Relaxed structures from a DFT study of Si2Cl6 adsorbed on Si-terminated tetragonal MoSi2(112) precovered with 9.7 O per nm²

They can include metastable forms and reference structures, such as a clean host or a free molecule. Learned potentials proposed many of the starting structures, and made any amorphous part.

A slab (Cl6Mo24O12Si62), relaxed in rev-vdW-DF2 with the first 48 atoms held:
104
Lattice="12.8556 0 0 -3.222 9.6417 0 0 0 27.5" pbc="T T F"
Si 3.178 3.18 6
Si 9.606 3.18 6
Si -0.039 6.394 6
Si 6.389 6.394 6
Si 3.172 9.608 6
Si 9.6 9.608 6
Si 5.609 2.397 6.673
Si 12.036 2.397 6.673
Si 2.392 5.611 6.673
Si 8.82 5.611 6.673
Si -0.825 8.825 6.673
Si 5.603 8.825 6.673
Mo 1.581 1.583 7.321
Mo 8.009 1.583 7.321
Mo 4.793 4.797 7.321
Mo 11.22 4.797 7.321
Mo 1.576 8.011 7.321
Mo 8.004 8.011 7.321
Si 3.982 0.769 7.968
Si 10.41 0.769 7.968
Si 0.765 3.983 7.968
Si 7.193 3.983 7.968
Si 3.977 7.197 7.968
Si 10.404 7.197 7.968
Si 3.196 3.199 8.641
Si 9.624 3.199 8.641
Si -0.02 6.413 8.641
Si 6.407 6.413 8.641
Si 3.191 9.627 8.641
Si 9.619 9.627 8.641
Mo 5.597 2.385 9.289
Mo 12.024 2.385 9.289
Mo 2.38 5.599 9.289
Mo 8.808 5.599 9.289
Mo -0.836 8.813 9.289
Mo 5.591 8.813 9.289
Si 1.57 1.571 9.937
Si 7.997 1.571 9.937
Si 4.781 4.785 9.937
Si 11.209 4.785 9.937
Si 1.564 7.999 9.937
Si 7.992 7.999 9.937
Si 4 0.787 10.609
Si 10.428 0.787 10.609
Si 0.784 4.001 10.609
Si 7.212 4.001 10.609
Si 3.995 7.215 10.609
Si 10.423 7.215 10.609
Mo 3.17 3.212 11.235
Mo -0.026 6.386 11.206
Mo 6.372 6.418 11.189
Mo 3.191 9.616 11.249
Mo 9.642 3.168 11.274
Mo 9.613 9.629 11.286
Si -0.779 2.354 11.819
Si 5.566 8.773 11.941
Si 5.549 2.419 12.021
Si 2.363 5.58 11.967
Si 8.75 5.632 11.986
Si -0.795 8.753 12.037
Si 1.674 1.639 12.543
Si 7.975 1.6 12.546
Si 4.844 4.906 12.519
Si 8.032 7.984 12.481
Si 1.61 8.098 12.533
Si -1.596 4.886 12.568
Mo 7.194 4.032 13.118
Mo 10.399 7.202 13.111
Mo 4.003 0.782 13.185
Mo 0.74 3.968 13.233
Mo 3.914 7.258 13.224
Mo 10.489 0.732 13.277
Si 9.55 2.97 13.734
Si 9.474 9.264 14.072
Si 12.054 2.364 14.259
Si 5.714 8.731 14.467
Si 5.999 0.431 14.553
Si 2.68 3.481 14.608
Si 2.159 5.956 14.568
Si -0.838 9.111 14.641
O 4.077 2.615 14.791
O 8.966 4.128 14.767
O 0.494 5.686 14.839
O 4.002 8.94 14.8
O 5.619 7.066 14.886
Si 5.754 3.161 14.985
Si 6.578 5.643 15.018
Si 9.428 5.818 15.013
Si -0.982 6.578 15.056
O 0.963 0.287 15.163
O 6.322 1.69 15.596
O 2.88 4.81 15.588
O 7.975 6.218 15.745
O -0.408 7.964 15.802
O 5.822 4.489 16.015
O 10.785 5.725 16.025
Cl -0.284 2.629 17.206
Cl 8.287 9.071 17.565
Cl 8.526 2.162 17.705
Si 11.822 1.21 18.527
Si 9.794 2.067 19.305
Cl 0.335 0.959 20.021
Cl 10.1 3.934 20.078
Cl 9.022 0.826 20.737

A slab (Cl6Mo24O12Si62), relaxed in rev-vdW-DF2 with the first 48 atoms held:
104
Lattice="12.8556 0 0 -3.222 9.6417 0 0 0 27.5" pbc="T T F"
Si 3.178 3.18 6
Si 9.606 3.18 6
Si -0.039 6.394 6
Si 6.389 6.394 6
Si 3.172 9.608 6
Si 9.6 9.608 6
Si 5.609 2.397 6.673
Si 12.036 2.397 6.673
Si 2.392 5.611 6.673
Si 8.82 5.611 6.673
Si -0.825 8.825 6.673
Si 5.603 8.825 6.673
Mo 1.581 1.583 7.321
Mo 8.009 1.583 7.321
Mo 4.793 4.797 7.321
Mo 11.22 4.797 7.321
Mo 1.576 8.011 7.321
Mo 8.004 8.011 7.321
Si 3.982 0.769 7.968
Si 10.41 0.769 7.968
Si 0.765 3.983 7.968
Si 7.193 3.983 7.968
Si 3.977 7.197 7.968
Si 10.404 7.197 7.968
Si 3.196 3.199 8.641
Si 9.624 3.199 8.641
Si -0.02 6.413 8.641
Si 6.407 6.413 8.641
Si 3.191 9.627 8.641
Si 9.619 9.627 8.641
Mo 5.597 2.385 9.289
Mo 12.024 2.385 9.289
Mo 2.38 5.599 9.289
Mo 8.808 5.599 9.289
Mo -0.836 8.813 9.289
Mo 5.591 8.813 9.289
Si 1.57 1.571 9.937
Si 7.997 1.571 9.937
Si 4.781 4.785 9.937
Si 11.209 4.785 9.937
Si 1.564 7.999 9.937
Si 7.992 7.999 9.937
Si 4 0.787 10.609
Si 10.428 0.787 10.609
Si 0.784 4.001 10.609
Si 7.212 4.001 10.609
Si 3.995 7.215 10.609
Si 10.423 7.215 10.609
Mo 3.17 3.212 11.235
Mo -0.026 6.386 11.206
Mo 6.372 6.418 11.189
Mo 3.191 9.616 11.25
Mo 9.642 3.168 11.274
Mo 9.613 9.629 11.286
Si -0.779 2.354 11.819
Si 5.566 8.773 11.941
Si 5.549 2.419 12.021
Si 2.363 5.58 11.967
Si 8.75 5.632 11.986
Si -0.795 8.753 12.037
Si 1.674 1.639 12.543
Si 7.975 1.6 12.546
Si 4.844 4.906 12.519
Si 8.031 7.984 12.481
Si 1.61 8.098 12.533
Si -1.596 4.887 12.568
Mo 7.194 4.032 13.118
Mo 10.399 7.202 13.111
Mo 4.003 0.782 13.185
Mo 0.74 3.968 13.233
Mo 3.913 7.258 13.224
Mo 10.489 0.732 13.276
Si 9.55 2.97 13.734
Si 9.474 9.264 14.072
Si 12.054 2.364 14.259
Si 5.713 8.731 14.467
Si 5.998 0.431 14.553
Si 2.679 3.482 14.609
Si 2.159 5.957 14.568
Si -0.838 9.112 14.641
O 4.077 2.616 14.791
O 8.966 4.128 14.768
O 0.493 5.687 14.839
O 4.002 8.94 14.8
O 5.619 7.066 14.886
Si 5.753 3.161 14.985
Si 6.578 5.643 15.018
Si 9.427 5.817 15.012
Si -0.982 6.579 15.056
O 0.963 0.288 15.163
O 6.321 1.69 15.596
O 2.879 4.811 15.589
O 7.975 6.218 15.746
O -0.409 7.964 15.802
O 5.822 4.489 16.015
O 10.784 5.725 16.025
Cl -0.32 2.632 17.199
Cl 8.287 9.061 17.554
Cl 8.508 2.129 17.709
Si 11.81 1.2 18.52
Si 9.775 2.03 19.31
Cl 0.337 0.959 20.003
Cl 10.061 3.892 20.101
Cl 9.014 0.767 20.728

A slab (Cl6Mo24O12Si62), relaxed in rev-vdW-DF2 with the first 48 atoms held:
104
Lattice="12.8556 0 0 -3.222 9.6417 0 0 0 27.5" pbc="T T F"
Si 3.178 3.18 6
Si 9.606 3.18 6
Si -0.039 6.394 6
Si 6.389 6.394 6
Si 3.172 9.608 6
Si 9.6 9.608 6
Si 5.609 2.397 6.673
Si 12.036 2.397 6.673
Si 2.392 5.611 6.673
Si 8.82 5.611 6.673
Si -0.825 8.825 6.673
Si 5.603 8.825 6.673
Mo 1.581 1.583 7.321
Mo 8.009 1.583 7.321
Mo 4.793 4.797 7.321
Mo 11.22 4.797 7.321
Mo 1.576 8.011 7.321
Mo 8.004 8.011 7.321
Si 3.982 0.769 7.968
Si 10.41 0.769 7.968
Si 0.765 3.983 7.968
Si 7.193 3.983 7.968
Si 3.977 7.197 7.968
Si 10.404 7.197 7.968
Si 3.196 3.199 8.641
Si 9.624 3.199 8.641
Si -0.02 6.413 8.641
Si 6.407 6.413 8.641
Si 3.191 9.627 8.641
Si 9.619 9.627 8.641
Mo 5.597 2.385 9.289
Mo 12.024 2.385 9.289
Mo 2.38 5.599 9.289
Mo 8.808 5.599 9.289
Mo -0.836 8.813 9.289
Mo 5.591 8.813 9.289
Si 1.57 1.571 9.937
Si 7.997 1.571 9.937
Si 4.781 4.785 9.937
Si 11.209 4.785 9.937
Si 1.564 7.999 9.937
Si 7.992 7.999 9.937
Si 4 0.787 10.609
Si 10.428 0.787 10.609
Si 0.784 4.001 10.609
Si 7.212 4.001 10.609
Si 3.995 7.215 10.609
Si 10.423 7.215 10.609
Mo 3.179 3.202 11.218
Mo -0.027 6.396 11.218
Mo 6.382 6.418 11.181
Mo 9.629 3.2 11.289
Mo 3.192 9.611 11.257
Mo 9.623 9.63 11.263
Si 12.066 2.336 11.88
Si 5.569 8.784 11.919
Si 5.581 2.425 11.977
Si 2.381 5.557 11.971
Si 8.745 5.671 12.016
Si -0.79 8.786 12.06
Si 1.686 1.635 12.545
Si 4.849 4.902 12.512
Si 1.633 8.071 12.523
Si 8.049 8.065 12.523
Si 8.048 1.611 12.589
Si -1.608 4.887 12.574
Mo 7.191 4.003 13.069
Mo 10.38 0.749 13.177
Mo 4.073 0.784 13.157
Mo 0.769 3.949 13.206
Mo 3.935 7.23 13.212
Mo 10.409 7.27 13.164
Si 9.509 3.288 13.9
Si 11.831 2.544 14.306
Si 6.14 0.429 14.424
Si 5.746 8.659 14.44
Si -2.996 9.296 14.425
Si 2.207 5.884 14.534
Si 2.695 3.405 14.602
O 11.896 0.83 14.778
O 4.119 2.568 14.759
O 0.538 5.599 14.804
O 4.03 8.852 14.8
Si -0.428 9.129 14.783
O 5.76 7.005 14.877
Si 5.801 3.119 14.954
Si 6.692 5.536 15.016
Si 9.552 5.805 14.985
Si -0.871 6.559 15.04
O 1.43 0.252 15.414
O 6.39 1.644 15.539
O 2.918 4.746 15.566
O 8.116 5.983 15.808
O -0.118 7.847 15.808
O 5.873 4.421 16.015
O 10.892 5.724 16.029
Cl -0.484 2.892 17.348
Cl 9.017 2.875 17.396
Cl 5.823 8.82 17.685
Cl 9.161 8.745 17.911
Si 10.7 2.305 18.406
Si 7.462 9.592 18.666
Cl 10.757 3.216 20.232
Cl 7.293 9.126 20.65

A slab (Cl6Mo24O12Si62), relaxed in rev-vdW-DF2 with the first 48 atoms held:
104
Lattice="12.8556 0 0 -3.222 9.6417 0 0 0 27.5" pbc="T T F"
Si 3.178 3.18 6
Si 9.606 3.18 6
Si -0.039 6.394 6
Si 6.389 6.394 6
Si 3.172 9.608 6
Si 9.6 9.608 6
Si 5.609 2.397 6.672
Si 12.036 2.397 6.672
Si 2.392 5.611 6.672
Si 8.82 5.611 6.672
Si -0.825 8.824 6.672
Si 5.603 8.824 6.672
Mo 1.581 1.583 7.32
Mo 8.009 1.583 7.32
Mo 4.793 4.797 7.32
Mo 11.22 4.797 7.32
Mo 1.576 8.01 7.32
Mo 8.004 8.01 7.32
Si 3.982 0.769 7.968
Si 10.41 0.769 7.968
Si 0.765 3.983 7.968
Si 7.193 3.983 7.968
Si 3.977 7.197 7.968
Si 10.404 7.197 7.968
Si 3.196 3.199 8.641
Si 9.624 3.199 8.641
Si -0.02 6.413 8.641
Si 6.407 6.413 8.641
Si 3.191 9.627 8.641
Si 9.619 9.627 8.641
Mo 5.597 2.385 9.289
Mo 12.024 2.385 9.289
Mo 2.38 5.599 9.289
Mo 8.808 5.599 9.289
Mo -0.836 8.813 9.289
Mo 5.591 8.813 9.289
Si 1.57 1.571 9.937
Si 7.997 1.571 9.937
Si 4.781 4.785 9.937
Si 11.209 4.785 9.937
Si 1.564 7.999 9.937
Si 7.992 7.999 9.937
Si 4 0.787 10.609
Si 10.428 0.787 10.609
Si 0.784 4.001 10.609
Si 7.212 4.001 10.609
Si 3.995 7.215 10.609
Si 10.423 7.215 10.609
Mo 9.627 3.164 11.208
Mo -0.038 6.409 11.219
Mo 6.385 6.411 11.2
Mo 3.193 9.623 11.242
Mo 3.193 3.223 11.3
Mo 9.616 9.619 11.326
Si 11.994 2.376 11.873
Si 2.352 5.623 11.929
Si 8.787 5.561 11.933
Si 5.552 8.81 11.932
Si 5.6 2.395 11.987
Si -0.811 8.764 12.029
Si 1.638 1.647 12.549
Si 8.05 1.67 12.53
Si -1.585 4.828 12.508
Si 4.851 4.897 12.541
Si 8.022 7.984 12.48
Si 1.612 8.106 12.526
Mo 0.763 3.972 13.143
Mo 7.201 4.053 13.127
Mo 4.009 0.794 13.178
Mo 10.385 7.149 13.169
Mo 3.926 7.27 13.187
Mo 10.445 0.734 13.315
Si 9.435 9.266 14.116
Si 2.904 3.476 14.173
Si -0.672 2.437 14.403
Si 5.724 8.683 14.435
Si 6.046 0.407 14.468
Si 8.891 5.69 14.506
Si 2.265 5.908 14.466
O 4.137 2.503 14.749
O 8.867 3.944 14.731
Si -0.696 6.728 14.707
Si -0.803 9.281 14.677
Si 9.765 2.549 14.827
O 0.598 5.658 14.829
O 4.022 8.914 14.772
O 5.542 7.015 14.868
Si 5.769 3.095 14.962
Si 6.436 5.571 15.046
O 0.948 0.285 15.222
O 3.033 4.71 15.331
O 6.404 1.642 15.542
O 11.163 3.027 15.641
O 7.852 6.16 15.735
O -0.29 8.001 15.689
O 5.754 4.393 16.041
Cl 8.732 2.416 17.509
Cl 0.895 3.062 17.583
Cl 10.473 5.323 17.839
Cl 11.826 0.293 17.877
Si -0.628 2.163 18.611
Si 10.225 3.423 18.569
Cl 9.496 3.571 20.476
Cl -0.045 1.987 20.567

A slab (Cl6Mo24O12Si62), relaxed in rev-vdW-DF2 with the first 48 atoms held:
104
Lattice="12.8556 0 0 -3.222 9.6417 0 0 0 27.5" pbc="T T F"
Si 3.178 3.18 6
Si 9.606 3.18 6
Si -0.039 6.394 6
Si 6.389 6.394 6
Si 3.172 9.608 6
Si 9.6 9.608 6
Si 5.609 2.397 6.673
Si 12.036 2.397 6.673
Si 2.392 5.611 6.673
Si 8.82 5.611 6.673
Si -0.825 8.825 6.673
Si 5.603 8.825 6.673
Mo 1.581 1.583 7.321
Mo 8.009 1.583 7.321
Mo 4.793 4.797 7.321
Mo 11.22 4.797 7.321
Mo 1.576 8.011 7.321
Mo 8.004 8.011 7.321
Si 3.982 0.769 7.968
Si 10.41 0.769 7.968
Si 0.765 3.983 7.968
Si 7.193 3.983 7.968
Si 3.977 7.197 7.968
Si 10.404 7.197 7.968
Si 3.196 3.199 8.641
Si 9.624 3.199 8.641
Si -0.02 6.413 8.641
Si 6.407 6.413 8.641
Si 3.191 9.627 8.641
Si 9.619 9.627 8.641
Mo 5.597 2.385 9.289
Mo 12.024 2.385 9.289
Mo 2.38 5.599 9.289
Mo 8.808 5.599 9.289
Mo -0.836 8.813 9.289
Mo 5.591 8.813 9.289
Si 1.57 1.571 9.937
Si 7.997 1.571 9.937
Si 4.781 4.785 9.937
Si 11.209 4.785 9.937
Si 1.564 7.999 9.937
Si 7.992 7.999 9.937
Si 4 0.787 10.609
Si 10.428 0.787 10.609
Si 0.784 4.001 10.609
Si 7.212 4.001 10.609
Si 3.995 7.215 10.609
Si 10.423 7.215 10.609
Mo 3.195 3.199 11.25
Mo 3.162 9.625 11.184
Mo 9.61 9.615 11.193
Mo 9.631 3.195 11.278
Mo -0.044 6.422 11.291
Mo 6.428 6.397 11.315
Si -0.767 2.341 11.916
Si 5.58 2.335 11.93
Si 8.829 5.579 11.888
Si 2.363 5.625 11.993
Si -0.865 8.816 11.961
Si 5.547 8.872 11.981
Si 8.05 1.575 12.519
Si 1.619 1.671 12.532
Si 1.625 8.117 12.538
Si -1.579 4.825 12.589
Si 4.793 4.828 12.616
Si 8.065 8.128 12.571
Mo 10.443 0.826 13.135
Mo 3.972 7.263 13.108
Mo 3.914 0.833 13.204
Mo 7.208 3.877 13.177
Mo 0.783 4 13.193
Mo 10.375 7.187 13.176
Si 6.428 6.275 13.766
Si 9.535 3.07 13.914
Si -0.387 6.696 14.316
Si -0.772 2.504 14.445
Si 9.169 5.386 14.392
Si 5.714 2.263 14.457
Si 2.819 3.636 14.52
Si -1.077 9.137 14.507
O 5.711 7.41 14.728
O 3.996 2.467 14.779
O 7.49 5.467 14.841
O 0.924 5.767 14.772
O 5.588 0.604 14.886
O -2.728 8.837 14.877
Si 2.579 6.345 14.986
Si 3.346 8.843 15.02
Si 6.182 9.072 15.007
Si 11.886 0.078 15.07
O -0.247 7.976 15.397
O 3.164 4.873 15.581
O 4.733 9.471 15.737
O -0.408 1.508 15.764
O 2.642 7.666 16.028
O 7.534 8.936 16.034
Cl 9.393 2.658 17.4
Cl 9.598 6 17.492
Cl 5.689 2.787 17.652
Cl 5.762 6.145 17.772
Si 8.846 4.334 18.451
Si 6.485 4.437 18.604
Cl 9.674 4.252 20.316
Cl 5.944 4.339 20.574

A slab (Mo24O12Si60), relaxed in rev-vdW-DF2 with the first 48 atoms held:
96
Lattice="12.8556 0 0 -3.222 9.6417 0 0 0 27.5" pbc="T T F"
Si 3.178 3.18 6
Si 9.606 3.18 6
Si -0.039 6.394 6
Si 6.389 6.394 6
Si 3.172 9.608 6
Si 9.6 9.608 6
Si 5.609 2.397 6.673
Si 12.036 2.397 6.673
Si 2.392 5.611 6.673
Si 8.82 5.611 6.673
Si -0.825 8.825 6.673
Si 5.603 8.825 6.673
Mo 1.581 1.583 7.321
Mo 8.009 1.583 7.321
Mo 4.793 4.797 7.321
Mo 11.22 4.797 7.321
Mo 1.576 8.011 7.321
Mo 8.004 8.011 7.321
Si 3.982 0.769 7.968
Si 10.41 0.769 7.968
Si 0.765 3.983 7.968
Si 7.193 3.983 7.968
Si 3.977 7.197 7.968
Si 10.404 7.197 7.968
Si 3.196 3.199 8.641
Si 9.624 3.199 8.641
Si -0.02 6.413 8.641
Si 6.407 6.413 8.641
Si 3.191 9.627 8.641
Si 9.619 9.627 8.641
Mo 5.597 2.385 9.289
Mo 12.024 2.385 9.289
Mo 2.38 5.599 9.289
Mo 8.808 5.599 9.289
Mo -0.836 8.813 9.289
Mo 5.591 8.813 9.289
Si 1.57 1.571 9.937
Si 7.997 1.571 9.937
Si 4.781 4.785 9.937
Si 11.209 4.785 9.937
Si 1.564 7.999 9.937
Si 7.992 7.999 9.937
Si 4 0.787 10.609
Si 10.428 0.787 10.609
Si 0.784 4.001 10.609
Si 7.212 4.001 10.609
Si 3.995 7.215 10.609
Si 10.423 7.215 10.609
Mo 3.196 3.198 11.248
Mo 3.161 9.626 11.185
Mo 9.61 9.614 11.191
Mo 9.631 3.196 11.28
Mo -0.045 6.423 11.296
Mo 6.429 6.398 11.315
Si -0.768 2.341 11.915
Si 5.579 2.338 11.929
Si 8.83 5.578 11.892
Si 2.365 5.623 11.993
Si -0.867 8.817 11.96
Si 5.547 8.871 11.982
Si 8.05 1.575 12.517
Si 1.619 1.671 12.53
Si 1.625 8.117 12.539
Si -1.582 4.824 12.593
Si 4.794 4.829 12.613
Si 8.064 8.128 12.572
Mo 10.443 0.826 13.135
Mo 3.971 7.261 13.106
Mo 3.913 0.835 13.203
Mo 7.209 3.88 13.18
Mo 0.783 3.999 13.193
Mo 10.372 7.187 13.177
Si 6.427 6.28 13.768
Si 9.529 3.062 13.919
Si -0.376 6.699 14.297
Si 5.71 2.255 14.447
Si -0.772 2.501 14.442
Si 9.168 5.386 14.408
Si 2.815 3.633 14.528
Si -1.075 9.139 14.504
O 5.707 7.409 14.733
O 3.997 2.468 14.788
O 7.488 5.471 14.841
O 0.925 5.762 14.766
O 5.582 0.598 14.879
O -2.724 8.842 14.87
Si 2.578 6.344 14.986
Si 3.342 8.841 15.019
Si 6.181 9.07 15.013
Si 11.888 0.077 15.072
O -0.237 7.975 15.38
O 3.164 4.874 15.58
O 4.728 9.477 15.725
O -0.405 1.509 15.761
O 2.635 7.666 16.022
O 7.536 8.934 16.03
